Relaxed structures from a DFT study of the ligand transfer O* + SF4 → O-SF3* + F*, which hands F to a top W atom (originally bonded to 5 O) on bare monoclinic WO3(001)

They can include metastable forms and reference structures, such as a clean host or a free molecule. Learned potentials proposed many of the starting structures, and made any amorphous part.

A slab (F4O96SW32), relaxed in r2SCAN+rVV10 with the first 64 atoms held:
133
Lattice="10.4162 0 0 -0.0416 10.4161 0 0 0 32.5" pbc="T T F"
O 4.424 1.112 6
O 9.318 1.441 6.007
O 9.612 6.32 6
O 4.089 6.649 6.007
W 4.149 1.048 7.661
W 9.277 1.123 7.662
O 8.126 4.812 7.746
O 2.88 4.854 7.699
W 4.048 6.331 7.662
W 9.336 6.256 7.661
O 2.897 10.02 7.746
O 8.067 10.062 7.699
O 2.665 2.281 7.782
O 5.561 5.127 7.781
O 7.852 7.489 7.782
O 0.332 10.335 7.781
O 7.856 2.3 8.171
O 0.109 2.528 8.24
O 5.28 2.561 8.194
O 0.368 5.108 8.168
O 2.628 7.508 8.171
O 5.297 7.737 8.24
O 0.051 7.769 8.194
O 5.555 10.316 8.168
W 1.564 3.659 8.407
W 6.673 3.763 8.408
W 6.751 8.867 8.407
W 1.444 8.971 8.408
O 9.296 0.739 9.964
O 3.805 1.02 9.976
O 4.067 5.947 9.964
O 8.992 6.228 9.976
O 1.916 3.687 10.095
O 6.723 4.072 10.104
O 7.103 8.895 10.095
O 1.494 9.28 10.104
W 4.215 0.994 11.665
W 9.344 1.102 11.664
O 0.459 2.131 11.727
O 5.624 2.179 11.666
O 8.207 2.538 11.728
O 0.05 4.708 11.725
W 9.402 6.202 11.665
W 4.115 6.31 11.664
O 5.646 7.339 11.727
O 0.395 7.387 11.666
O 2.979 7.746 11.728
O 5.237 9.916 11.725
O 3.039 2.491 12.233
O 5.211 4.751 12.222
O 2.626 5.152 12.223
O 8.226 7.699 12.233
O -0.018 9.959 12.222
O 7.813 10.36 12.223
W 1.601 3.622 12.293
W 6.707 3.693 12.293
O 7.883 5.107 12.284
W 6.788 8.83 12.293
W 1.478 8.902 12.293
O 2.654 10.315 12.284
O 4.554 1.029 13.857
O 9.432 1.367 13.868
O 9.741 6.237 13.857
O 4.203 6.575 13.868
O 6.742 3.238 13.972
O 1.195 3.591 13.984
O 1.517 8.455 13.98
O 6.388 8.796 13.986
W 9.478 0.911 15.546
W 4.142 0.988 15.543
O 3.08 4.714 15.536
W 4.26 6.113 15.544
O 8.26 9.92 15.544
O 2.706 2.118 15.568
O 8.327 4.656 15.613
O 5.763 5.079 15.591
W 9.332 6.182 15.576
O 7.916 7.339 15.629
O 3.103 9.861 15.583
O 0.53 10.29 15.599
O 7.965 2.065 16.111
O 5.279 2.492 16.103
O 0.506 5.125 16.109
O 2.744 7.285 16.125
O 0.088 7.711 16.118
W 1.608 8.707 16.14
O 5.67 10.341 16.098
O 0.132 2.441 16.181
W 6.823 3.487 16.164
W 1.544 3.619 16.155
O 5.323 7.65 16.17
W 6.723 8.839 16.168
O 9.472 0.518 17.705
O 3.792 0.924 17.718
O 4.284 5.73 17.714
O 2.026 3.575 17.825
O 9.076 6.13 17.756
O 6.845 3.838 17.863
O 7.1 8.858 17.862
O 1.688 9.133 17.864
O 0.487 7.326 19.319
W 9.551 0.837 19.4
W 4.089 0.946 19.419
O 0.177 4.652 19.447
W 4.342 6.009 19.416
W 9.285 6.128 19.526
O 0.532 2.016 19.597
O 5.663 2.023 19.604
O 3.143 7.573 19.612
O 8.378 2.333 19.654
O 5.673 7.25 19.676
O 5.31 9.932 19.695
O 8.261 7.627 19.913
W 1.639 8.582 19.894
O 3.134 2.394 20.031
O 5.365 4.636 20.043
O 7.961 4.947 20.006
O 0.145 9.868 20.016
W 6.879 3.36 20.136
W 1.572 3.638 20.082
O 2.808 5.088 20.057
O 2.767 10.199 20.07
O 8.002 10.278 20.088
W 6.784 8.84 20.153
F 9.894 6.194 21.351
O 1.257 3.581 21.741
O 1.53 8.273 21.677
O 6.874 3.125 21.808
O 6.572 8.732 21.827
F 9.788 8.658 22.535
S 0.731 8.634 23.277
F 0.914 7.133 23.586
F 10.359 8.816 24.691
